Relaxed structures: In0.5Ga0.5P/In0.125Al0.6875Ga0.1875P on GaAs(001)

Each layer is strained to the substrate's lattice, and an alloy is one quasirandom cell.

Bulk In0.125Al0.6875Ga0.1875P, strained in its (001) plane (11 Al, 3 Ga, 2 In and 16 P atoms), relaxed in r2SCAN+rVV10:
32
Lattice="7.9917 0 0 0 7.9917 0 0 0 10.7305" pbc="T T T"
In 4.016 4.01 0.646
Al 7.976 4.014 0.647
Al 4.008 7.974 0.645
Al 7.978 7.975 0.647
P 1.997 7.892 1.928
P 1.902 4.092 2.009
P 5.993 7.99 2.013
P 6.095 3.995 2.096
In 1.983 1.979 3.377
Al 6.009 1.985 3.382
Ga 1.984 6.007 3.377
Al 6.009 6.006 3.377
P 0 6.007 4.723
P 3.996 5.994 4.697
P 4.09 1.998 4.777
P 7.894 1.992 4.808
Ga 4.008 4.012 6.062
Al 7.978 4.016 6.064
Al 4.009 7.977 6.056
Al 7.979 7.978 6.059
P 1.988 0.003 7.349
P 1.998 3.995 7.378
P 5.994 4.007 7.405
P 6.005 7.98 7.374
Al 1.985 1.983 8.696
Al 6.008 1.981 8.698
Ga 1.984 6.009 8.686
Al 6.005 6.009 8.691
P 3.995 1.899 9.976
P 7.978 5.995 10.033
P 4.004 6.09 9.952
P 0.002 1.999 10.059

A superlattice of the two layers (16 Al, 16 Ga, 16 In and 48 P atoms), relaxed in r2SCAN:
96
Lattice="7.9917 0 0 0 7.9917 0 0 0 33.0903" pbc="T T T"
Ga 4.028 4.032 0.65
Ga 7.955 4.044 0.666
Ga 4.038 7.949 0.679
In 7.959 7.958 0.769
P 2.002 4.005 1.909
P 5.984 4.106 2.028
P 2.135 0.002 2.054
P 5.861 7.883 2.173
In 5.952 2.042 3.516
In 2.05 2.05 3.51
Ga 5.946 5.948 3.513
In 2.04 5.952 3.516
P 7.88 5.99 4.856
P 0.007 1.994 4.974
P 4.104 5.883 4.99
P 4 2.113 5.107
In 7.958 4.03 6.444
In 7.949 7.95 6.449
Ga 4.037 4.036 6.454
In 4.032 7.959 6.453
P 2.11 4.106 7.804
P 5.887 4.001 7.919
P 1.996 7.882 7.932
P 5.989 0.007 8.046
In 2.039 2.04 9.273
Ga 5.951 2.046 9.294
Ga 2.043 5.95 9.265
Ga 5.958 5.958 9.278
P 0.005 5.87 10.513
P 7.887 2.132 10.621
P 4.001 5.986 10.651
P 4.101 2.004 10.759
In 7.965 7.964 11.925
Ga 4.026 4.029 12.028
Ga 7.956 4.039 12.001
Ga 4.037 7.957 12.016
P 2.073 0.004 13.307
P 1.987 4 13.276
P 5.998 4.103 13.387
P 5.935 7.89 13.418
In 1.989 2.003 14.827
In 6.002 2 14.827
In 1.986 5.996 14.824
Ga 5.995 5.998 14.814
P 4.104 6.076 16.208
P 3.995 1.909 16.337
P 7.873 5.995 16.269
P 7.99 2 16.399
Al 7.948 4.034 17.644
Al 4.032 7.949 17.645
Al 7.952 7.955 17.642
In 4.035 4.035 17.678
P 1.995 7.859 18.896
P 1.89 4.113 18.988
P 5.994 7.983 19.032
P 6.102 3.997 19.125
In 1.978 1.971 20.326
Al 6.011 1.979 20.387
Ga 1.977 6.006 20.378
Al 6.01 6.006 20.392
P 0.001 6.005 21.726
P 3.99 5.992 21.692
P 4.075 1.994 21.753
P 7.907 1.988 21.789
Ga 4.002 4.006 23.042
Al 7.981 4.008 23.049
Al 4.004 7.978 23.039
Al 7.982 7.979 23.044
P 1.986 0.001 24.329
P 6.005 7.98 24.348
P 1.997 3.992 24.361
P 5.992 4.002 24.381
Al 1.983 1.978 25.669
Al 6.009 1.977 25.669
Ga 1.982 6.009 25.662
Al 6.006 6.009 25.663
P 3.995 1.888 26.935
P 4.004 6.095 26.919
P 0.002 1.996 27.026
P 7.979 5.993 27.008
In 4.011 4.003 28.315
Al 7.979 4.008 28.344
Al 4.006 7.976 28.345
Al 7.981 7.977 28.345
P 1.997 7.905 29.634
P 5.996 0.002 29.702
P 1.915 4.077 29.694
P 6.079 3.99 29.763
Ga 1.995 5.997 31.046
Al 6.002 5.997 31.037
In 1.997 1.986 31.103
Al 6 1.993 31.06
P 7.989 5.939 32.342
P 4.004 5.998 32.366
P 4.118 1.988 32.494
P 7.871 2.068 32.473
